Relaxed structures from a DFT study of P substituting for Al at the Σ9 (221)[1-10] symmetric tilt grain boundary in CsCl-type NiAl

They can include metastable forms and reference structures, such as a clean host or a free molecule. Learned potentials proposed many of the starting structures, and made any amorphous part.

A periodic cell (Al83Ni84P), relaxed in r2SCAN with the first 21 atoms held:
168
Lattice="6.075 6.075 0 -6.075 6.075 0 0 0 27.7289" pbc="T T T"
Al -4.05 4.291 0.31
Al 0 4.291 0.31
Al 4.05 4.291 0.31
Ni 0 2.107 1.282
Ni -4.05 6.519 1.345
Ni 0 6.519 1.345
Ni 4.05 6.519 1.345
Ni -2.025 8.182 1.282
Ni 2.025 8.182 1.282
Ni -2.025 4.365 26.165
Ni 2.025 4.366 26.165
Ni 0 10.44 26.165
Ni -4.05 5.968 26.339
Ni 0 5.968 26.339
Ni 4.05 5.968 26.339
Al -2.025 2.268 27.45
Al 2.025 2.268 27.45
Al 0 8.343 27.45
Al 0 0.327 27.491
Al -2.025 6.402 27.491
Al 2.025 6.402 27.491
Al -2.025 5.573 2.283
Al 2.024 5.573 2.284
Al 0 11.651 2.284
Al -2.025 2.725 2.75
Al 2.024 2.725 2.75
Ni -4.052 4.195 2.74
Ni -0.002 4.193 2.744
Ni 4.048 4.195 2.74
Al -0.001 8.801 2.748
Ni -0.001 1.574 3.667
Ni -2.024 7.649 3.66
Ni 2.023 7.649 3.66
Al -4.05 6.246 4.011
Al 0 6.244 4.013
Al 4.049 6.246 4.011
Ni -2.024 4.79 4.534
Ni 2.022 4.789 4.534
Ni -0.002 10.872 4.536
Al -2.027 9.58 5.04
Al 2.025 9.58 5.04
Al -0.001 3.501 5.051
Ni -2.027 2.144 5.447
Ni 2.025 2.144 5.447
Ni -0.001 8.224 5.44
Al -0.001 0.784 5.967
Al -2.025 6.857 5.956
Al 2.023 6.856 5.956
Ni -4.049 5.522 6.416
Ni -0.001 5.522 6.424
Ni 4.048 5.522 6.416
Al -2.023 4.161 6.918
Al 2.02 4.161 6.918
Al -0.002 10.24 6.916
Ni -0.003 2.805 7.428
Ni -2.033 8.881 7.397
Ni 2.028 8.881 7.397
Al -0.002 7.554 7.838
Al -4.055 7.541 7.858
Al 4.05 7.542 7.858
Ni -0.003 0.106 8.385
Ni -2.024 6.189 8.363
Ni 2.02 6.189 8.364
Al -4.045 4.833 8.786
Al -0.003 4.838 8.805
Al 4.039 4.832 8.785
Ni -2.019 3.517 9.314
Ni 2.014 3.517 9.314
Ni -0.002 9.602 9.307
Al -0.003 2.078 9.817
Al -2.037 8.18 9.778
Al 2.03 8.18 9.778
Ni -0.003 6.839 10.145
Ni -4.043 6.792 10.183
Ni 4.037 6.791 10.184
Al -2.018 5.569 10.891
Al 2.011 5.569 10.891
Al -0.003 11.613 10.906
Ni -4.03 4.103 11.089
Ni -0.003 4.08 11.116
Ni 4.025 4.103 11.089
Al -2.005 2.775 11.637
Al 1.996 2.775 11.637
Al -0.004 8.837 11.619
Ni -2.06 7.787 12.307
Ni 2.051 7.787 12.307
Ni -0.005 1.712 12.473
Ni -0.005 6.192 12.461
Ni -4.167 6.157 12.552
Ni 4.157 6.157 12.553
Al -0.005 3.851 13.611
Al -2.036 5.781 13.621
Al 2.027 5.78 13.621
Al -2.037 9.902 13.559
Al 2.028 9.902 13.559
P -0.004 11.914 13.686
Al -3.974 7.934 14.187
Al -0.004 7.895 14.154
Al 3.965 7.934 14.187
Ni -0.005 10.159 15.033
Ni -2.042 4.031 15.158
Ni 2.033 4.031 15.159
Ni -4.062 5.689 15.191
Ni -0.005 5.681 15.212
Ni 4.053 5.689 15.189
Al -0.004 0.603 16.101
Al -2.032 6.618 16.135
Al 2.024 6.617 16.135
Al -0.003 3.407 16.616
Ni -4.052 8.005 16.596
Ni -0.002 8.026 16.565
Ni 4.046 8.005 16.595
Al -2.028 9.477 16.6
Al 2.021 9.476 16.599
Ni -2.019 4.548 17.531
Ni 2.015 4.548 17.533
Ni -0.002 10.641 17.463
Al -4.054 5.948 17.856
Al 4.047 5.948 17.856
Al -0.003 5.959 17.863
Ni -0.003 1.311 18.382
Ni -2.026 7.402 18.38
Ni 2.019 7.402 18.379
Al -2.026 2.606 18.899
Al 2.02 2.605 18.899
Al -0.003 8.698 18.875
Ni -0.002 3.963 19.299
Ni -2.028 10.041 19.286
Ni 2.024 10.041 19.285
Al -2.027 5.326 19.816
Al 2.022 5.326 19.817
Al -0.003 11.39 19.796
Ni -4.057 6.652 20.267
Ni -0.003 6.669 20.259
Ni 4.052 6.652 20.267
Al -0.003 1.931 20.769
Al -2.029 8.011 20.765
Al 2.024 8.012 20.765
Ni -0.003 9.361 21.246
Ni -2.023 3.286 21.259
Ni 2.018 3.286 21.259
Al -4.053 4.618 21.695
Al -0.003 4.626 21.698
Al 4.047 4.618 21.695
Ni -2.03 5.976 22.223
Ni 2.023 5.976 22.223
Ni -0.003 12.045 22.218
Al -4.054 7.324 22.645
Al -0.003 7.328 22.642
Al 4.049 7.323 22.645
Ni -0.003 2.563 23.163
Ni -2.03 8.636 23.161
Ni 2.024 8.636 23.161
Al -2.026 3.976 23.64
Al 2.022 3.976 23.64
Al -0.002 10.047 23.636
Ni -4.055 5.334 24.014
Ni -0.003 5.34 24.015
Ni 4.05 5.333 24.014
Al -0.002 0.51 24.745
Al -2.029 6.586 24.746
Al 2.025 6.586 24.746
Ni -4.054 8.049 24.956
Ni -0.003 8.047 24.956
Ni 4.049 8.05 24.956
Al -0.001 3.291 25.5
Al -2.026 9.365 25.5
Al 2.024 9.365 25.5

A periodic cell (Al83Ni84P), relaxed in r2SCAN with the first 21 atoms held:
168
Lattice="6.075 6.075 0 -6.075 6.075 0 0 0 27.7289" pbc="T T T"
Al -4.05 4.291 0.31
Al 0 4.291 0.31
Al 4.05 4.291 0.31
Ni 0 2.107 1.282
Ni -4.05 6.519 1.345
Ni 0 6.519 1.345
Ni 4.05 6.519 1.345
Ni -2.025 8.182 1.282
Ni 2.025 8.182 1.282
Ni -2.025 4.365 26.165
Ni 2.025 4.366 26.165
Ni 0 10.44 26.165
Ni -4.05 5.968 26.339
Ni 0 5.968 26.339
Ni 4.05 5.968 26.339
Al -2.025 2.268 27.45
Al 2.025 2.268 27.45
Al 0 8.343 27.45
Al 0 0.327 27.491
Al -2.025 6.402 27.491
Al 2.025 6.402 27.491
Al -2.025 5.59 2.286
Al 2.025 5.59 2.286
Al 0 11.665 2.286
Al -2.025 2.74 2.743
Al 2.024 2.74 2.742
Ni -4.052 4.208 2.74
Ni -0.002 4.207 2.74
Ni 4.048 4.207 2.74
Al -0.001 8.816 2.742
Ni 0 1.598 3.664
Ni -2.026 7.673 3.664
Ni 2.024 7.673 3.663
Al -4.05 6.268 4.008
Al 0 6.268 4.008
Al 4.049 6.268 4.008
Ni -2.026 4.82 4.536
Ni 2.024 4.821 4.537
Ni -0.001 10.895 4.536
Al -0.001 3.532 5.042
Al -2.026 9.607 5.042
Al 2.024 9.607 5.043
Ni -2.026 2.175 5.44
Ni 2.024 2.175 5.441
Ni -0.001 8.25 5.44
Al -0.001 0.815 5.958
Al -2.026 6.89 5.958
Al 2.024 6.891 5.959
Ni -4.051 5.555 6.415
Ni 0 5.555 6.414
Ni 4.048 5.555 6.415
Al -2.026 4.2 6.916
Al 2.024 4.199 6.917
Al -0.002 10.275 6.916
Ni -0.002 2.846 7.402
Ni -2.027 8.92 7.402
Ni 2.023 8.921 7.404
Al -4.052 7.588 7.844
Al -0.002 7.587 7.845
Al 4.048 7.587 7.845
Ni -0.002 0.157 8.367
Ni -2.026 6.232 8.367
Ni 2.023 6.229 8.37
Al -4.052 4.88 8.792
Al -0.002 4.879 8.791
Al 4.047 4.879 8.791
Ni -2.026 3.569 9.305
Ni 2.023 3.569 9.308
Ni -0.003 9.644 9.305
Al -0.003 2.15 9.784
Al -2.027 8.226 9.784
Al 2.022 8.223 9.784
Ni -4.053 6.866 10.161
Ni 0 6.86 10.162
Ni 4.045 6.861 10.161
Al -2.024 5.614 10.888
Al 2.022 5.611 10.915
Al -0.007 11.689 10.888
Ni -4.052 4.144 11.099
Ni -0.001 4.148 11.099
Ni 4.048 4.148 11.099
Al -2.028 2.833 11.63
Al 2.022 2.828 11.64
Al -0.003 8.908 11.63
Ni -0.005 1.751 12.32
Ni -2.026 7.826 12.32
Ni 2.021 7.838 12.318
Ni -4.053 6.212 12.471
Ni 0.015 6.225 12.494
Ni 4.03 6.225 12.493
Al 0.027 3.874 13.586
Al -2.021 5.779 13.629
Al -2.058 9.949 13.586
Al 2.022 9.912 13.593
Al -0.01 11.853 13.629
Al 2.022 5.865 13.705
Al -4.054 7.88 14.169
Al -0.091 7.931 14.151
Al 4.134 7.93 14.151
Ni 2.022 3.951 15.13
Ni -1.998 4.017 15.163
Ni -4.052 5.666 15.192
Ni -0.033 10.092 15.164
Ni 0.095 5.688 15.277
Ni 3.949 5.688 15.278
Al -0.011 0.493 16.155
P 2.022 6.511 16.245
Al -2.018 6.568 16.155
Al -0.021 3.32 16.639
Ni 0.084 7.931 16.575
Ni 3.968 7.932 16.576
Ni -4.05 7.956 16.605
Al -2.006 9.394 16.64
Al 2.024 9.496 16.568
Ni -2.037 4.488 17.543
Ni 2.025 4.606 17.46
Ni 0.013 10.564 17.543
Al -4.051 5.913 17.883
Al -0.042 5.899 17.91
Al 4.09 5.899 17.91
Ni 2.024 7.329 18.321
Ni 0.008 1.286 18.401
Ni -2.036 7.362 18.401
Al -2.026 2.552 18.9
Al 2.024 2.602 18.88
Al -0.001 8.627 18.899
Ni -0.005 3.922 19.309
Ni -2.021 9.998 19.309
Ni 2.025 9.986 19.295
Al -2.039 5.282 19.83
Al 2.024 5.281 19.82
Al 0.012 11.356 19.83
Ni -4.051 6.641 20.285
Ni -0.008 6.61 20.286
Ni 4.056 6.61 20.286
Al -0.004 1.904 20.78
Al -2.024 7.979 20.78
Al 2.024 7.964 20.758
Ni -2.036 3.248 21.262
Ni 2.023 3.253 21.256
Ni 0.008 9.323 21.262
Al -4.052 4.589 21.702
Al -0.006 4.586 21.709
Al 4.052 4.586 21.709
Ni -2.032 5.949 22.231
Ni 2.022 5.947 22.224
Ni 0.002 12.024 22.231
Al -4.052 7.304 22.658
Al -0.001 7.297 22.655
Al 4.048 7.297 22.655
Ni -0.002 2.539 23.172
Ni -2.026 8.614 23.172
Ni 2.023 8.612 23.164
Al -2.027 3.954 23.643
Al 2.024 3.955 23.641
Al 0 10.029 23.643
Ni -4.052 5.315 24.018
Ni -0.002 5.312 24.023
Ni 4.048 5.311 24.023
Al -0.001 0.496 24.748
Al -2.026 6.571 24.748
Al 2.024 6.571 24.746
Ni -4.052 8.041 24.963
Ni -0.001 8.038 24.96
Ni 4.046 8.039 24.96
Al -0.001 3.276 25.509
Al -2.025 9.351 25.509
Al 2.025 9.351 25.506

A periodic cell (Al83Ni84P), relaxed in r2SCAN with the first 21 atoms held:
168
Lattice="6.075 6.075 0 -6.075 6.075 0 0 0 27.7289" pbc="T T T"
Al -4.05 4.291 0.31
Al 0 4.291 0.31
Al 4.05 4.291 0.31
Ni 0 2.107 1.282
Ni -4.05 6.519 1.345
Ni 0 6.519 1.345
Ni 4.05 6.519 1.345
Ni -2.025 8.182 1.282
Ni 2.025 8.182 1.282
Ni -2.025 4.365 26.165
Ni 2.025 4.366 26.165
Ni 0 10.44 26.165
Ni -4.05 5.968 26.339
Ni 0 5.968 26.339
Ni 4.05 5.968 26.339
Al -2.025 2.268 27.45
Al 2.025 2.268 27.45
Al 0 8.343 27.45
Al 0 0.327 27.491
Al -2.025 6.402 27.491
Al 2.025 6.402 27.491
Al -2.028 5.593 2.291
Al 2.022 5.599 2.29
Al -0.001 11.671 2.292
Al -2.029 2.742 2.745
Al 2.021 2.743 2.742
Ni -4.056 4.209 2.748
Ni -0.005 4.21 2.743
Ni 4.044 4.212 2.741
Al -0.005 8.818 2.744
Ni -0.003 1.604 3.67
Ni -2.033 7.677 3.667
Ni 2.017 7.683 3.674
Al -4.056 6.272 4.02
Al -0.006 6.273 4.013
Al 4.044 6.274 4.013
Ni -2.035 4.826 4.547
Ni 2.015 4.827 4.538
Ni -0.005 10.905 4.548
Al -0.011 3.539 5.048
Al -2.032 9.616 5.041
Al 2.015 9.614 5.06
Ni -2.035 2.18 5.449
Ni 2.017 2.188 5.443
Ni -0.011 8.256 5.449
Al -0.009 0.825 5.968
Al -2.038 6.897 5.962
Al 2.014 6.898 5.97
Ni -4.062 5.563 6.443
Ni -0.015 5.561 6.421
Ni 4.043 5.559 6.42
Al -2.045 4.202 6.93
Al 2.01 4.213 6.921
Al -0.01 10.281 6.936
Ni -0.019 2.861 7.411
Ni -2.039 8.933 7.391
Ni 2.005 8.925 7.434
Al -4.07 7.607 7.852
Al -0.021 7.589 7.859
Al 4.033 7.593 7.853
Ni -0.003 0.176 8.381
Ni -2.061 6.237 8.363
Ni 2.001 6.236 8.385
Al -4.076 4.891 8.832
Al -0.034 4.89 8.801
Al 4.042 4.885 8.799
Ni -2.055 3.571 9.329
Ni 1.994 3.599 9.313
Ni -0.011 9.627 9.337
Al -0.027 2.186 9.802
Al -2.055 8.245 9.756
Al 1.999 8.209 9.824
Ni -4.085 6.923 10.185
Ni -0.058 6.859 10.186
Ni 4.047 6.87 10.159
Al -2.082 5.604 10.879
Al 2.006 5.642 10.885
Al -0.011 11.678 10.884
Ni -4.09 4.097 11.136
Ni 4.037 4.134 11.112
Ni -0.042 4.217 11.142
Al -2.034 2.818 11.662
Al 1.964 2.903 11.657
Al -0.045 8.869 11.713
Ni -2.162 7.783 12.171
Ni -0.001 1.732 12.323
Ni 2.045 7.821 12.442
Ni -4.085 6.174 12.483
Ni 4.06 6.216 12.466
Ni -0.028 6.377 12.572
Al -0.018 3.837 13.605
Al 2.075 5.692 13.594
Al -2.054 5.789 13.617
Al -2.048 9.835 13.569
Al 2.099 9.927 13.589
Al -0.013 11.784 13.631
P 0.463 7.822 14.214
Al -4.096 7.861 14.167
Al 4.091 7.862 14.2
Ni 0.003 9.849 15.005
Ni 0.005 5.743 15.118
Ni -1.994 4.013 15.164
Ni 2.028 3.984 15.153
Ni -4.094 5.603 15.237
Ni 4.125 5.576 15.22
Al 0.014 0.562 16.136
Al 2.095 6.523 16.132
Al -2.038 6.523 16.159
Ni 0.045 7.907 16.514
Al 0.022 3.374 16.614
Ni -4.027 7.954 16.594
Ni 4.075 7.954 16.609
Al -2.011 9.398 16.625
Al 2.079 9.421 16.65
Ni 0.027 10.578 17.397
Ni 2.061 4.484 17.542
Ni -1.999 4.492 17.56
Al -4.042 5.904 17.879
Al 0.03 5.899 17.853
Al 4.085 5.893 17.875
Ni 0.015 1.289 18.401
Ni 2.054 7.343 18.369
Ni -2 7.35 18.377
Al 0.026 8.646 18.83
Al -2.009 2.558 18.917
Al 2.046 2.555 18.908
Ni 0.022 3.928 19.307
Ni -1.994 9.985 19.288
Ni 2.038 9.993 19.296
Al -2.012 5.289 19.826
Al 2.048 5.281 19.819
Al 0.017 11.346 19.776
Ni 0.019 6.629 20.249
Ni -4.051 6.612 20.283
Ni 4.077 6.609 20.279
Al 0.013 1.9 20.78
Al -2.012 7.97 20.765
Al 2.042 7.97 20.762
Ni 0.014 9.324 21.215
Ni -2.007 3.254 21.272
Ni 2.031 3.251 21.268
Al -4.042 4.583 21.699
Al 0.012 4.599 21.703
Al 4.064 4.58 21.695
Ni -2.02 5.948 22.229
Ni 2.039 5.947 22.223
Ni 0.007 12.014 22.213
Al 0.01 7.303 22.637
Al -4.046 7.295 22.655
Al 4.062 7.295 22.653
Ni 0.005 2.543 23.17
Ni -2.022 8.609 23.161
Ni 2.035 8.611 23.16
Al -2.018 3.957 23.645
Al 2.031 3.956 23.642
Al 0.007 10.021 23.626
Ni -4.049 5.306 24.019
Ni 0.007 5.323 24.019
Ni 4.063 5.306 24.016
Al 0.004 0.493 24.742
Al -2.024 6.571 24.745
Al 2.034 6.571 24.744
Ni -4.052 8.04 24.96
Ni 0.003 8.035 24.953
Ni 4.056 8.039 24.959
Al 0.002 3.279 25.506
Al -2.022 9.349 25.504
Al 2.026 9.348 25.504

A periodic cell (Al83Ni84P), relaxed in r2SCAN with the first 21 atoms held:
168
Lattice="6.075 6.075 0 -6.075 6.075 0 0 0 27.7289" pbc="T T T"
Al -4.05 4.291 0.31
Al 0 4.291 0.31
Al 4.05 4.291 0.31
Ni 0 2.107 1.282
Ni -4.05 6.519 1.345
Ni 0 6.519 1.345
Ni 4.05 6.519 1.345
Ni -2.025 8.182 1.282
Ni 2.025 8.182 1.282
Ni -2.025 4.365 26.165
Ni 2.025 4.366 26.165
Ni 0 10.44 26.165
Ni -4.05 5.968 26.339
Ni 0 5.968 26.339
Ni 4.05 5.968 26.339
Al -2.025 2.268 27.45
Al 2.025 2.268 27.45
Al 0 8.343 27.45
Al 0 0.327 27.491
Al -2.025 6.402 27.491
Al 2.025 6.402 27.491
Al -2.025 5.578 2.28
Al 2.025 5.578 2.28
Al 0 11.655 2.28
Al -2.027 2.731 2.741
Al 2.025 2.731 2.743
Ni -4.053 4.199 2.736
Ni -0.002 4.2 2.734
Ni 4.05 4.199 2.735
Al -0.001 8.804 2.742
Ni -0.001 1.585 3.658
Ni -2.024 7.654 3.658
Ni 2.023 7.654 3.658
Al -4.051 6.253 4.003
Al -0.001 6.251 4.007
Al 4.05 6.253 4.003
Ni -2.027 4.8 4.528
Ni 2.025 4.801 4.528
Ni -0.001 10.877 4.529
Al -0.001 3.517 5.031
Al -2.025 9.587 5.03
Al 2.023 9.587 5.03
Ni -2.025 2.158 5.43
Ni 2.023 2.158 5.429
Ni -0.001 8.228 5.438
Al -0.001 0.793 5.944
Al -2.027 6.861 5.95
Al 2.025 6.861 5.95
Ni -4.057 5.527 6.409
Ni -0.001 5.525 6.419
Ni 4.056 5.527 6.409
Al -2.029 4.173 6.91
Al 2.026 4.173 6.91
Al -0.001 10.242 6.91
Ni -0.002 2.826 7.382
Ni -2.029 8.888 7.376
Ni 2.024 8.888 7.376
Al -4.057 7.56 7.82
Al -0.002 7.551 7.841
Al 4.053 7.56 7.82
Ni -0.001 0.125 8.345
Ni -2.03 6.188 8.359
Ni 2.026 6.189 8.359
Al -4.051 4.837 8.788
Al 4.046 4.838 8.788
Al -0.002 4.858 8.8
Ni -2.026 3.534 9.306
Ni 2.022 3.534 9.306
Ni -0.002 9.619 9.325
Al -2.059 8.184 9.729
Al 2.054 8.184 9.729
Al -0.002 2.128 9.769
Ni -4.061 6.832 10.114
Ni 4.057 6.832 10.115
Ni -0.002 6.886 10.216
Al -2.058 5.554 10.887
Al 2.052 5.554 10.887
Al -0.002 11.729 10.89
Ni -0.001 4.101 11.088
Ni -1.919 10.156 11.128
Ni 1.916 10.155 11.128
P -0.004 8.798 11.398
Al -2.072 2.765 11.636
Al 2.065 2.764 11.635
Ni -0.004 1.761 12.335
Ni -1.849 7.852 12.272
Ni 1.84 7.852 12.272
Ni -0.004 6.11 12.503
Ni -4.029 6.246 12.451
Ni 4.02 6.246 12.451
Al -0.004 3.849 13.588
Al -2.038 5.815 13.642
Al 2.03 5.815 13.642
Al -2.04 9.926 13.622
Al 2.031 9.926 13.622
Al -0.004 11.859 13.617
Al -0.004 7.933 14.145
Al -4.094 7.906 14.186
Al 4.086 7.905 14.186
Ni -2.029 4.017 15.157
Ni 2.021 4.017 15.158
Ni -4.045 5.688 15.211
Ni -0.004 5.687 15.205
Ni 4.038 5.688 15.212
Ni -0.004 10.096 15.159
Al -0.003 0.521 16.152
Al -2.025 6.609 16.159
Al 2.018 6.609 16.159
Al -0.003 3.379 16.614
Ni -4.05 7.989 16.612
Ni -0.002 7.991 16.608
Ni 4.046 7.989 16.612
Al -2.028 9.457 16.621
Al 2.022 9.458 16.621
Ni -2.025 4.523 17.536
Ni 2.022 4.524 17.536
Ni -0.002 10.593 17.538
Al -4.054 5.925 17.877
Al -0.003 5.927 17.874
Al 4.048 5.925 17.877
Ni -0.003 1.298 18.403
Ni -2.03 7.37 18.41
Ni 2.024 7.37 18.409
Al -2.027 2.586 18.911
Al 2.022 2.587 18.91
Al -0.003 8.659 18.911
Ni -0.002 3.943 19.309
Ni -2.027 10.016 19.312
Ni 2.024 10.016 19.311
Al -2.028 5.301 19.828
Al 2.023 5.301 19.828
Al -0.002 11.376 19.827
Ni -4.052 6.637 20.283
Ni -0.002 6.636 20.28
Ni 4.048 6.637 20.283
Al -0.003 1.917 20.783
Al -2.027 7.991 20.786
Al 2.022 7.991 20.785
Ni -2.028 3.269 21.269
Ni 2.023 3.268 21.269
Ni -0.003 9.344 21.271
Al -4.053 4.603 21.71
Al -0.003 4.603 21.71
Al 4.047 4.603 21.711
Ni -2.029 5.959 22.233
Ni 2.022 5.959 22.234
Ni -0.004 12.034 22.232
Al -4.053 7.309 22.659
Al -0.003 7.308 22.658
Al 4.048 7.309 22.659
Ni -0.002 2.548 23.172
Ni -2.027 8.622 23.173
Ni 2.022 8.623 23.173
Al -2.027 3.962 23.647
Al 2.023 3.963 23.647
Al -0.002 10.037 23.648
Ni -4.053 5.318 24.026
Ni -0.003 5.319 24.025
Ni 4.048 5.319 24.026
Al -0.002 0.503 24.749
Al -2.027 6.577 24.749
Al 2.023 6.577 24.749
Ni -4.053 8.044 24.964
Ni -0.003 8.043 24.964
Ni 4.047 8.043 24.964
Al -0.001 3.279 25.51
Al -2.026 9.353 25.511
Al 2.024 9.353 25.511

A periodic cell (Al83Ni84P), relaxed in r2SCAN with the first 21 atoms held:
168
Lattice="6.075 6.075 0 -6.075 6.075 0 0 0 27.7289" pbc="T T T"
Al -4.05 4.291 0.31
Al 0 4.291 0.31
Al 4.05 4.291 0.31
Ni 0 2.107 1.282
Ni -4.05 6.519 1.345
Ni 0 6.519 1.345
Ni 4.05 6.519 1.345
Ni -2.025 8.182 1.282
Ni 2.025 8.182 1.282
Ni -2.025 4.365 26.165
Ni 2.025 4.366 26.165
Ni 0 10.44 26.165
Ni -4.05 5.968 26.339
Ni 0 5.968 26.339
Ni 4.05 5.968 26.339
Al -2.025 2.268 27.45
Al 2.025 2.268 27.45
Al 0 8.343 27.45
Al 0 0.327 27.491
Al -2.025 6.402 27.491
Al 2.025 6.402 27.491
Al -2.027 5.584 2.286
Al 2.025 5.594 2.285
Al 0.002 11.659 2.287
Al -2.022 2.737 2.744
Al 2.025 2.737 2.742
Ni -4.052 4.2 2.747
Ni 0.001 4.206 2.736
Ni 4.045 4.206 2.736
Al -0.004 8.812 2.744
Ni 0.008 1.588 3.663
Ni -2.034 7.663 3.663
Ni 2.025 7.679 3.669
Al -4.05 6.255 4.022
Al 0 6.266 4.005
Al 4.05 6.266 4.005
Ni -2.026 4.812 4.54
Ni 2.024 4.821 4.532
Ni -0.001 10.887 4.54
Al 0.002 3.527 5.033
Al -2.028 9.602 5.034
Al 2.025 9.606 5.062
Ni -2.02 2.172 5.435
Ni 2.025 2.17 5.441
Ni -0.006 8.247 5.435
Al 0.004 0.803 5.956
Al -2.029 6.877 5.956
Al 2.025 6.894 5.961
Ni 0.003 5.546 6.405
Ni 4.046 5.547 6.406
Ni -4.05 5.547 6.463
Al -2.028 4.188 6.926
Al 2.024 4.197 6.909
Al 0.001 10.263 6.926
Ni 0.007 2.833 7.379
Ni -2.035 8.908 7.38
Ni 2.023 8.922 7.441
Al -0.005 7.583 7.829
Al 4.052 7.584 7.829
Al -4.051 7.584 7.861
Ni 0.013 0.145 8.364
Ni -2.041 6.219 8.364
Ni 2.024 6.225 8.371
Al -0.011 4.851 8.771
Al 4.058 4.851 8.772
Al -4.052 4.877 8.863
Ni -2.04 3.553 9.33
Ni 2.024 3.573 9.297
Ni 0.012 9.627 9.33
Al 0.003 2.153 9.773
Al -2.032 8.227 9.773
Al 2.023 8.203 9.832
Ni -0.022 6.826 10.095
Ni 4.069 6.826 10.095
Ni -4.052 6.906 10.219
Al -2.034 5.608 10.876
Al 2.023 5.635 10.89
Al 0.004 11.683 10.875
Ni -0.025 4.158 11.103
Ni 4.073 4.158 11.104
Ni -4.051 4.087 11.209
Al -1.995 2.734 11.614
Al 2.022 2.898 11.641
Al -0.036 8.808 11.613
Ni 0.057 1.738 12.308
Ni -2.088 7.813 12.309
Ni 0.037 6.285 12.44
Ni 4.006 6.286 12.44
Ni -4.054 6.116 12.529
Ni 2.021 8.025 12.601
Al 0.004 3.846 13.578
Al -1.974 5.803 13.62
Al 2.022 5.802 13.63
Al -2.037 9.921 13.578
P 2.02 10.066 13.628
Al -0.059 11.878 13.62
Al -4.053 7.9 14.153
Al -0.053 7.876 14.204
Al 4.095 7.876 14.204
Ni -2.14 3.997 15.086
Ni 2.021 4.008 15.14
Ni 0.107 10.071 15.086
Ni -0.019 5.639 15.226
Ni 4.063 5.639 15.227
Ni -4.053 5.67 15.19
Al 0.004 0.523 16.147
Al -2.035 6.598 16.146
Al 2.022 6.603 16.144
Al -0.012 3.369 16.579
Ni -4.052 7.977 16.59
Ni -0.009 7.973 16.606
Ni 4.056 7.974 16.606
Al -2.017 9.444 16.579
Al 2.023 9.407 16.718
Ni -2.014 4.508 17.501
Ni 2.024 4.514 17.513
Ni -0.015 10.582 17.501
Al -4.053 5.915 17.864
Al -0.002 5.915 17.873
Al 4.047 5.915 17.873
Ni -0.005 1.299 18.391
Ni 2.022 7.348 18.406
Ni -2.024 7.373 18.391
Al -2.032 2.581 18.906
Al 2.023 2.58 18.896
Al 0.002 8.656 18.906
Ni -0.005 3.932 19.296
Ni -2.022 10.007 19.297
Ni 2.023 10.017 19.307
Al -2.026 5.295 19.809
Al 2.023 5.287 19.818
Al -0.003 11.37 19.809
Ni -4.052 6.632 20.266
Ni -0.001 6.628 20.278
Ni 4.048 6.628 20.278
Al -0.003 1.909 20.775
Al -2.026 7.984 20.775
Al 2.023 7.986 20.78
Ni -2.029 3.264 21.265
Ni 2.023 3.26 21.258
Ni -0.001 9.339 21.265
Al -4.053 4.602 21.704
Al -0.002 4.596 21.702
Al 4.047 4.596 21.702
Ni -2.025 5.953 22.226
Ni 2.022 5.951 22.227
Ni -0.007 12.028 22.226
Al -4.052 7.305 22.648
Al -0.001 7.305 22.654
Al 4.046 7.305 22.654
Ni -0.004 2.543 23.168
Ni -2.026 8.618 23.168
Ni 2.023 8.621 23.169
Al -2.027 3.961 23.644
Al 2.023 3.957 23.64
Al -0.002 10.035 23.644
Ni -4.052 5.321 24.02
Ni -0.001 5.316 24.021
Ni 4.046 5.316 24.021
Al -0.003 0.5 24.746
Al -2.025 6.575 24.746
Al 2.023 6.575 24.746
Ni -4.053 8.04 24.958
Ni -0.002 8.042 24.961
Ni 4.046 8.042 24.961
Al -0.001 3.278 25.507
Al -2.026 9.353 25.507
Al 2.024 9.355 25.507
